Relaxed surfaces of GeMgGa2N4 (Pmn21)

Miller indices refer to the conventional cell with roughly a = 6.5 Å, b = 5.5 Å, c = 5.2 Å. A slab's termination, or an adsorbate's site, needn't be the most stable one. Unless it was free, the lattice is the bulk crystal's, which may come from another functional.

A (010) slab (12 Ga, 6 Ge, 6 Mg and 24 N atoms), relaxed in r2SCAN with the first 24 atoms held:
48
Lattice="5.1788 0 0 0 6.4747 0 0 0 29.0217" pbc="T T F"
N 0.637 1.504 10.848
Ga 2.585 1.626 10.835
Ga 2.585 4.849 10.835
N 0.637 4.97 10.848
Ga 5.174 1.612 12.68
N 3.226 1.733 12.667
N 3.226 4.742 12.667
Ga 5.174 4.863 12.68
N 0.717 3.237 13.461
Ge 2.581 3.237 13.543
Mg 2.616 0 13.607
N 0.518 0 13.683
N 3.107 3.237 15.339
Mg 0.026 3.237 15.414
Ge 5.17 0 15.479
N 3.306 0 15.561
Ga 2.585 1.626 16.342
Ga 2.585 4.849 16.342
N 0.637 1.504 16.355
N 0.637 4.97 16.355
Ga 5.174 1.612 18.187
N 3.226 1.733 18.173
N 3.226 4.742 18.173
Ga 5.174 4.863 18.187
N 3.23 1.704 7.224
N 3.23 4.77 7.224
Ga 5.02 1.642 7.457
Ga 5.02 4.832 7.457
N 0.743 3.237 7.93
Mg 2.593 0 8.027
Ge 2.625 3.237 7.969
N 0.538 0 8.175
N 3.083 3.237 9.85
Ge 5.147 0 10.012
Mg 0.008 3.237 9.958
N 3.296 0 10.059
N 0.707 3.237 18.963
Ge 2.558 3.237 19.01
Mg 2.598 0 19.063
N 0.493 0 19.171
N 3.127 3.237 20.847
Mg 0.004 3.237 20.994
Ge 0.035 0 21.053
N 3.332 0 21.092
Ga 2.431 1.595 21.565
Ga 2.431 4.88 21.565
N 0.641 1.533 21.798
N 0.641 4.942 21.798
